Relaxed crystal structures

Cu2HgGeTe3S (Cm), relaxed in r2SCAN+rVV10:
{"group": "Cm", "cell": {"a": 8.453, "b": 8.495, "c": 7.092, "beta": 125.67}, "sites": [["Cu", "4b", 0, 0.2237, 0], ["Hg", "2a", 0.4859, 0, 0.4676], ["Ge", "2a", 0.0084, 0, 0.462], ["Te", "2a", 0.6251, 0, 0.1884], ["Te", "4b", 0.1319, 0.2347, 0.7537], ["S", "2a", 0.0987, 0, 0.2137]]}

Cu2HgSnTe3Se (Cm), relaxed in r2SCAN+rVV10:
{"group": "Cm", "cell": {"a": 8.655, "b": 8.669, "c": 7.407, "beta": 125.39}, "sites": [["Cu", "4b", 0, 0.2369, 0], ["Hg", "2a", 0.4895, 0, 0.4827], ["Sn", "2a", 0.0054, 0, 0.4811], ["Te", "2a", 0.6091, 0, 0.2001], ["Te", "4b", 0.1389, 0.2472, 0.775], ["Se", "2a", 0.1045, 0, 0.2092]]}

YCu2Te3 (C2/m), relaxed in r2SCAN+rVV10:
{"group": "C2/m", "cell": {"a": 7.4, "b": 12.634, "c": 6.641, "beta": 94.88}, "sites": [["Y", "4g", 0, 0.329, 0], ["Te", "4i", 0.374, 0, 0.3165], ["Te", "8j", 0.8581, 0.1521, 0.2483], ["Cu", "8j", 0.7957, 0.1777, 0.6348]]}
